Relaxed structures: P42/mnm MgF2(100) on Fddd Sc2Se3(001)

6 cells of MgF2(100) on 2 of Sc2Se3(001), with [01-2] along [100]; the film is strained by +3.6% and −3.4% in the plane and +0.5% along its normal. The learned potential PET-MAD placed the film on the substrate, for up to three pairs of terminations. DFT then relaxed up to 6 Å on each side of the interface, with the rest of the substrate held and the rest of the film rigid, and the same atoms of each slab alone.

The interface (96 F, 48 Mg, 32 Sc and 48 Se atoms), relaxed in r2SCAN+rVV10:
224
Lattice="-4.448 6.2713 0 -8.8421 -6.2713 0 0 0 56" pbc="T T F"
Se -8.993 -1.657 7.604
Se -2.348 -1.657 7.604
Se -10.946 1.654 7.607
Se -4.301 1.654 7.607
Sc -4.424 -3.13 7.978
Sc -2.227 3.141 7.978
Sc -7.746 -3.133 9.463
Sc -9.968 0.005 9.473
Sc -3.323 0.005 9.473
Sc -5.549 3.138 9.463
Se -12.201 -1.516 9.615
Se -5.556 -1.516 9.615
Se -7.738 1.521 9.612
Se -1.093 1.521 9.612
Se -6.617 -4.666 11.422
Se -8.868 -1.605 11.422
Se -4.42 1.606 11.422
Se -6.671 4.666 11.422
Sc -4.422 -3.135 11.515
Sc -2.225 3.136 11.515
Se -9.957 -4.668 13.394
Sc -7.744 -3.136 13.371
Se -5.53 -1.603 13.394
Se -7.76 1.603 13.394
Sc -5.547 3.136 13.371
Se -3.333 4.668 13.394
Se -6.643 -4.688 15.281
Sc -4.421 -3.136 15.308
Se -8.845 -1.583 15.281
Sc -6.645 0 15.254
Sc 0 0 15.254
Se -4.446 1.583 15.281
Sc -2.224 3.136 15.308
Se -6.648 4.688 15.281
Se -9.921 -4.718 17.168
Sc -7.744 -3.136 17.191
Se -5.566 -1.554 17.168
Se -7.724 1.554 17.168
Sc -5.547 3.136 17.191
Se -3.369 4.718 17.168
Se -6.664 -4.689 19.145
Se -8.823 -1.582 19.145
Sc -6.645 0 19.122
Sc 0 0 19.122
Se -4.467 1.582 19.145
Se -6.626 4.689 19.145
Se -5.544 -1.552 21.032
Sc -9.968 0 21.005
Sc -3.323 0 21.005
Se -7.746 1.552 21.032
Se -1.101 1.552 21.032
Se -3.347 4.719 21.032
Sc -7.744 -3.136 21.059
Sc -5.547 3.136 21.059
Se -8.858 -1.532 22.918
Se -2.213 -1.532 22.918
Sc -6.645 0 22.942
Sc 0 0 22.942
Se -11.077 1.532 22.918
Se -4.432 1.532 22.918
Sc -9.972 -0.026 24.835
Se -7.771 1.531 24.843
Se -5.521 -1.494 24.88
Sc -3.321 0.038 24.871
Se -3.343 4.699 24.939
Se -1.096 1.534 24.968
Se -6.66 -4.624 26.556
Se -2.236 -1.574 26.726
Sc -8.835 3.141 26.682
Se -8.897 -1.501 26.808
Sc -6.681 0.043 26.796
Se -4.43 1.573 26.81
Sc -4.424 6.231 26.845
Sc -11.065 -3.101 26.886
Sc -9.977 0.326 28.502
Se -5.682 -1.733 28.554
Sc -3.483 -0.159 28.627
Se -7.67 1.7 28.629
Se -1.309 1.362 28.715
Se -11.931 -1.423 28.798
F -6.581 -4.642 29.678
F -2.73 -1.388 30.001
F -4.623 0.383 30.374
F -4.881 3.239 30.425
F -9.294 -0.007 30.474
F -9.031 -2.846 30.647
Mg -5.626 -1.275 31.096
Mg -5.749 1.759 31.142
Mg -9.995 -4.396 31.197
Mg -5.762 4.712 31.219
Mg -10.17 -1.499 31.284
Mg -10.243 1.586 31.354
F -6.674 0.156 31.941
F -6.44 -2.912 31.976
F -1.999 0.227 31.991
F -11.13 -3.032 32.057
F -11.125 0.04 32.133
F -6.694 3.2 32.127
F -8.713 -4.577 32.638
F -4.33 -1.392 32.557
F -8.855 1.716 32.667
F -4.467 1.681 32.698
F -4.459 4.856 32.672
F -8.884 -1.391 32.789
Mg -7.869 -2.957 33.471
Mg -7.902 0.152 33.523
Mg -3.438 0.172 33.463
Mg -3.56 3.259 33.517
Mg -12.373 0.12 33.588
Mg -7.949 3.294 33.556
F -6.958 -4.542 34.37
F -11.471 -1.453 34.434
F -6.952 -1.409 34.363
F -2.567 -1.399 34.378
F -7.035 1.709 34.422
F -2.572 1.722 34.388
F -9.186 -2.999 34.963
F -4.796 -2.975 34.975
F -4.777 0.142 34.951
F -9.221 0.157 34.983
F -0.376 0.156 34.996
F -4.83 3.286 34.977
Mg -10.123 -1.418 35.856
Mg -5.693 -1.418 35.856
Mg -10.132 1.718 35.856
Mg -5.702 1.718 35.856
Mg -1.272 1.718 35.856
Mg -5.711 4.854 35.856
F -10.993 -2.988 36.752
F -6.563 -2.988 36.752
F -11.002 0.147 36.752
F -6.572 0.147 36.752
F -2.142 0.148 36.752
F -6.581 3.283 36.752
F -8.773 -4.556 37.266
F -8.782 -1.42 37.266
F -4.352 -1.42 37.266
F -8.791 1.715 37.266
F -4.361 1.715 37.266
F -4.37 4.851 37.266
Mg -7.903 -2.986 38.162
Mg -12.342 0.15 38.162
Mg -3.482 0.15 38.162
Mg -7.912 0.15 38.162
Mg -7.921 3.286 38.162
Mg -3.491 3.286 38.162
F -7.023 -4.551 39.057
F -11.462 -1.416 39.057
F -7.032 -1.416 39.057
F -2.602 -1.416 39.057
F -7.041 1.72 39.057
F -2.611 1.72 39.057
F -9.244 -2.983 39.571
F -4.814 -2.983 39.571
F -9.253 0.153 39.571
F -4.823 0.153 39.571
F -0.393 0.153 39.571
F -4.832 3.288 39.571
Mg -10.123 -1.418 40.467
Mg -5.693 -1.418 40.467
Mg -10.132 1.718 40.467
Mg -5.702 1.718 40.467
Mg -1.272 1.718 40.467
Mg -5.711 4.854 40.467
F -10.993 -2.988 41.363
F -6.563 -2.988 41.363
F -11.002 0.147 41.363
F -6.572 0.147 41.363
F -2.142 0.148 41.363
F -6.581 3.283 41.363
F -8.773 -4.556 41.877
F -8.782 -1.42 41.877
F -4.352 -1.42 41.877
F -8.791 1.715 41.877
F -4.361 1.715 41.877
F -4.37 4.851 41.877
Mg -7.903 -2.986 42.773
Mg -12.342 0.15 42.773
Mg -3.482 0.15 42.773
Mg -7.912 0.15 42.773
Mg -7.921 3.286 42.773
Mg -3.491 3.286 42.773
F -6.997 -4.553 43.653
F -11.436 -1.417 43.653
F -7.006 -1.417 43.653
F -2.576 -1.417 43.653
F -7.015 1.719 43.653
F -2.585 1.719 43.653
F -9.21 -2.985 44.227
F -4.78 -2.985 44.227
F -9.22 0.15 44.227
F -4.79 0.15 44.227
F -0.359 0.15 44.227
F -4.798 3.286 44.227
Mg -10.125 -1.419 45.098
Mg -5.695 -1.419 45.098
Mg -10.134 1.717 45.098
Mg -5.704 1.717 45.098
Mg -1.274 1.717 45.098
Mg -5.713 4.853 45.098
F -11.059 -2.989 45.953
F -6.629 -2.989 45.953
F -11.068 0.147 45.953
F -6.638 0.147 45.953
F -2.208 0.147 45.953
F -6.647 3.282 45.953
F -8.894 -4.556 46.623
F -8.903 -1.42 46.623
F -4.473 -1.42 46.623
F -8.912 1.715 46.623
F -4.482 1.715 46.623
F -4.491 4.851 46.623
Mg -7.839 -2.987 47.461
Mg -12.278 0.148 47.461
Mg -7.848 0.148 47.461
Mg -3.418 0.148 47.461
Mg -7.857 3.284 47.461
Mg -3.427 3.284 47.461
F -7.222 -4.554 48.402
F -11.661 -1.419 48.402
F -7.231 -1.418 48.402
F -2.8 -1.419 48.402
F -7.24 1.717 48.402
F -2.809 1.717 48.402

The strained slab of P42/mnm MgF2(100) alone (96 F and 48 Mg atoms), relaxed in r2SCAN+rVV10:
144
Lattice="-4.448 6.2713 0 -8.8421 -6.2713 0 0 0 32" pbc="T T F"
F -9.423 -2.989 6.93
F -4.993 -2.989 6.93
F -9.432 0.147 6.93
F -5.002 0.147 6.93
F -0.572 0.147 6.93
F -5.011 3.282 6.93
Mg -10.046 -4.558 7.852
Mg -10.055 -1.423 7.852
Mg -5.625 -1.423 7.852
Mg -10.064 1.713 7.852
Mg -5.634 1.713 7.852
Mg -5.643 4.849 7.852
F -11.112 -2.992 8.691
F -6.682 -2.992 8.691
F -11.121 0.144 8.691
F -6.691 0.144 8.691
F -2.261 0.144 8.691
F -6.7 3.279 8.691
F -8.838 -4.56 9.361
F -8.847 -1.425 9.361
F -4.417 -1.425 9.361
F -8.856 1.711 9.361
F -4.426 1.711 9.361
F -4.435 4.847 9.361
Mg -7.906 -2.991 10.209
Mg -12.345 0.145 10.209
Mg -7.915 0.145 10.209
Mg -3.485 0.145 10.209
Mg -7.924 3.28 10.209
Mg -3.494 3.28 10.209
F -6.992 -4.558 11.086
F -11.431 -1.422 11.086
F -7.001 -1.422 11.086
F -2.571 -1.422 11.086
F -7.01 1.714 11.086
F -2.58 1.714 11.086
F -9.214 -2.99 11.66
F -4.784 -2.99 11.66
F -9.223 0.146 11.66
F -4.793 0.146 11.66
F -0.363 0.146 11.66
F -4.802 3.281 11.66
Mg -10.12 -1.423 12.542
Mg -5.69 -1.423 12.542
Mg -10.129 1.713 12.542
Mg -5.699 1.713 12.542
Mg -1.269 1.713 12.542
Mg -5.708 4.848 12.542
F -10.99 -2.993 13.438
F -6.56 -2.993 13.438
F -10.999 0.142 13.438
F -6.569 0.142 13.438
F -2.139 0.142 13.438
F -6.578 3.278 13.438
F -8.77 -4.561 13.952
F -8.779 -1.426 13.952
F -4.349 -1.426 13.952
F -8.788 1.71 13.952
F -4.358 1.71 13.952
F -4.367 4.846 13.952
Mg -7.9 -2.991 14.847
Mg -12.339 0.145 14.847
Mg -7.909 0.145 14.847
Mg -3.479 0.145 14.847
Mg -7.918 3.28 14.847
Mg -3.488 3.28 14.847
F -7.02 -4.557 15.742
F -11.459 -1.421 15.742
F -7.029 -1.421 15.742
F -2.599 -1.421 15.742
F -7.038 1.715 15.742
F -2.608 1.715 15.742
F -9.241 -2.988 16.257
F -4.811 -2.988 16.257
F -9.25 0.147 16.257
F -4.82 0.147 16.257
F -0.39 0.147 16.257
F -4.829 3.283 16.257
Mg -10.12 -1.423 17.153
Mg -5.69 -1.423 17.153
Mg -10.129 1.713 17.153
Mg -5.699 1.713 17.153
Mg -1.269 1.713 17.153
Mg -5.708 4.848 17.153
F -10.99 -2.993 18.049
F -6.56 -2.993 18.049
F -10.999 0.142 18.049
F -6.569 0.142 18.049
F -2.139 0.142 18.049
F -6.578 3.278 18.049
F -8.77 -4.561 18.563
F -8.779 -1.426 18.563
F -4.349 -1.426 18.563
F -8.788 1.71 18.563
F -4.358 1.71 18.563
F -4.367 4.846 18.563
Mg -7.9 -2.991 19.458
Mg -12.339 0.145 19.458
Mg -7.909 0.145 19.458
Mg -3.479 0.145 19.458
Mg -7.918 3.28 19.458
Mg -3.488 3.28 19.458
F -6.994 -4.558 20.339
F -11.433 -1.422 20.339
F -7.003 -1.422 20.339
F -2.573 -1.422 20.339
F -7.012 1.714 20.339
F -2.582 1.714 20.339
F -9.207 -2.99 20.913
F -4.777 -2.99 20.913
F -9.216 0.145 20.913
F -4.787 0.145 20.913
F -0.356 0.145 20.913
F -4.795 3.281 20.913
Mg -10.122 -1.424 21.784
Mg -5.692 -1.424 21.784
Mg -10.131 1.712 21.784
Mg -5.701 1.712 21.784
Mg -1.271 1.712 21.784
Mg -5.71 4.847 21.784
F -11.056 -2.994 22.639
F -6.626 -2.994 22.639
F -11.065 0.141 22.639
F -6.635 0.141 22.639
F -2.205 0.141 22.639
F -6.644 3.277 22.639
F -8.891 -4.561 23.308
F -8.9 -1.426 23.308
F -4.47 -1.426 23.308
F -8.909 1.71 23.308
F -4.479 1.71 23.308
F -4.488 4.846 23.308
Mg -7.836 -2.993 24.147
Mg -12.275 0.143 24.147
Mg -7.845 0.143 24.147
Mg -3.415 0.143 24.147
Mg -7.854 3.279 24.147
Mg -3.424 3.279 24.147
F -7.219 -4.559 25.087
F -11.658 -1.424 25.087
F -7.228 -1.424 25.087
F -2.798 -1.424 25.087
F -7.237 1.712 25.087
F -2.807 1.712 25.087
